Relaxed structures: Fm-3m NaBr(110) on I-42d AgInSe2(110)

2 cells of NaBr(110) on 1 of AgInSe2(110), with [1-12] along [1-11]; the film is strained by +4.0% and +0.0% in the plane and −1.8% along its normal. The learned potential PET-MAD placed the film on the substrate, for up to three pairs of terminations. DFT then relaxed up to 6 Å on each side of the interface, with the rest of the substrate held and the rest of the film rigid, and the same atoms of each slab alone.

The interface (11 Ag, 18 Br, 11 In, 18 Na and 22 Se atoms), relaxed in r2SCAN+rVV10:
80
Lattice="7.312 0 0 -2.1758 6.9808 0 0 0 53.76" pbc="T T F"
Se 2.698 6.185 6.504
Se 0.02 2.693 7.052
In 6.842 0.235 7.634
Ag 2.326 3.939 7.677
Ag 1.826 6.789 8.882
In -1.106 3.61 9.185
Se -0.856 6.192 9.176
Se 3.831 2.529 9.259
Ag 7.294 0.004 11.331
Se 0.095 2.654 11.307
In 2.56 3.462 11.328
Se 2.64 6.073 11.322
In 3.656 0 13.492
Se 3.74 2.599 13.469
Ag -1.088 3.49 13.492
Se -0.976 6.127 13.515
Se 2.68 6.127 15.636
In 0 0 15.659
Se 0.085 2.599 15.682
Ag 2.568 3.49 15.659
Ag 3.656 0 17.826
Se 3.768 2.636 17.849
In -1.088 3.49 17.826
Se -1.003 6.09 17.803
Ag 0 0 19.992
Se 0.112 2.636 19.969
In 2.568 3.49 19.992
Se 2.653 6.09 20.015
Se 3.74 2.599 22.136
In 3.656 0 22.159
Ag -1.088 3.49 22.159
Se -0.976 6.127 22.182
Ag 2.52 3.443 24.312
Se 2.699 6.086 24.27
In -2.166 6.969 24.327
Se 0.035 2.589 24.37
Se -0.938 6.091 26.434
Se 3.773 2.534 26.458
In 6.192 3.501 26.52
Ag 1.699 6.83 26.556
Ag 4.674 6.897 28.207
In 2.451 3.585 28.369
Se 0.032 2.597 28.652
Se 2.319 6.058 28.927
Br 3.3 2.703 30.811
Br -1.527 6.314 30.94
Na 5.643 0.983 30.962
Na 0.689 4.64 30.995
Na 1.894 1.024 32.894
Br -0.458 2.799 32.94
Na 4.497 4.587 32.861
Br 2.11 6.286 32.984
Br 3.199 2.802 34.93
Na 5.57 1.056 34.988
Na 0.824 4.544 34.991
Br -1.549 6.289 34.996
Na 1.911 1.056 37.022
Br -0.461 2.801 37.022
Na 4.479 4.546 37.022
Br 2.107 6.291 37.022
Na 5.567 1.056 39.068
Br 3.195 2.801 39.068
Na 0.823 4.546 39.068
Br -1.549 6.291 39.068
Na 1.911 1.056 41.113
Br -0.461 2.801 41.113
Na 4.479 4.546 41.113
Br 2.107 6.291 41.113
Na 5.569 1.055 43.13
Na 0.825 4.546 43.13
Br 3.198 2.799 43.172
Br -1.546 6.289 43.172
Br -0.452 2.798 45.177
Br 2.116 6.288 45.177
Na 1.924 1.057 45.308
Na 4.492 4.547 45.308
Na 5.578 1.052 47.042
Na 0.834 4.542 47.042
Br 3.209 2.798 47.273
Br -1.535 6.288 47.273

The strained slab of Fm-3m NaBr(110) alone (18 Br and 18 Na atoms), relaxed in r2SCAN+rVV10:
36
Lattice="7.312 0 0 -2.1758 6.9808 0 0 0 30.24" pbc="T T F"
Br 3.191 2.803 6.914
Br -1.548 6.29 6.908
Na 5.561 1.059 7.141
Na 0.813 4.556 7.141
Na 1.91 1.064 8.871
Na 4.472 4.547 8.87
Br -0.468 2.803 9.011
Br 2.103 6.297 9.014
Br 3.19 2.805 11.024
Br -1.556 6.294 11.022
Na 5.562 1.06 11.068
Na 0.818 4.549 11.067
Na 1.904 1.059 13.081
Br -0.468 2.804 13.081
Na 4.472 4.549 13.081
Br 2.1 6.294 13.081
Na 5.56 1.059 15.126
Br 3.188 2.804 15.126
Na 0.816 4.549 15.126
Br -1.556 6.294 15.126
Na 1.904 1.059 17.172
Br -0.468 2.804 17.172
Na 4.472 4.549 17.172
Br 2.1 6.294 17.172
Na 5.561 1.058 19.188
Br 3.191 2.801 19.23
Na 0.817 4.549 19.188
Br -1.553 6.292 19.23
Br -0.459 2.801 21.236
Br 2.109 6.291 21.236
Na 1.917 1.06 21.366
Na 4.485 4.55 21.366
Na 5.57 1.054 23.101
Na 0.827 4.545 23.101
Br 3.201 2.801 23.332
Br -1.543 6.291 23.332
